Relaxed crystal structures

KNi2Se3 (R-3m), relaxed in r2SCAN:
{"group": "R-3m", "cell": {"a": 6.969, "c": 19.644}, "sites": [["K", "6c", 0, 0, 0.1986], ["Ni", "3a", 0, 0, 0], ["Ni", "9e", 0.5, 0, 0], ["Se", "18h", 0.1621, 0.8379, 0.6058]]}

NiZrSe2 (P3m1), relaxed in r2SCAN:
{"group": "P3m1", "cell": {"a": 3.997, "c": 6.582}, "sites": [["Zr", "1a", 0, 0, 0], ["Se", "1b", "1/3", "2/3", 0.2841], ["Se", "1c", "2/3", "1/3", 0.7863], ["Ni", "1c", "2/3", "1/3", 0.162]]}

Ni2Sc2Se3 (Imm2), relaxed in r2SCAN:
{"group": "Imm2", "cell": {"a": 3.98, "b": 12.356, "c": 5.63}, "sites": [["Sc", "4d", 0, 0.3482, 0], ["Se", "2a", 0, 0, 0.5623], ["Se", "4d", 0, 0.3236, 0.5217], ["Ni", "4d", 0, 0.8322, 0.7809]]}

NiHfSe2 (P3m1), relaxed in r2SCAN:
{"group": "P3m1", "cell": {"a": 3.961, "c": 6.619}, "sites": [["Hf", "1a", 0, 0, 0], ["Se", "1b", "1/3", "2/3", 0.2826], ["Se", "1c", "2/3", "1/3", 0.7857], ["Ni", "1c", "2/3", "1/3", 0.1606]]}
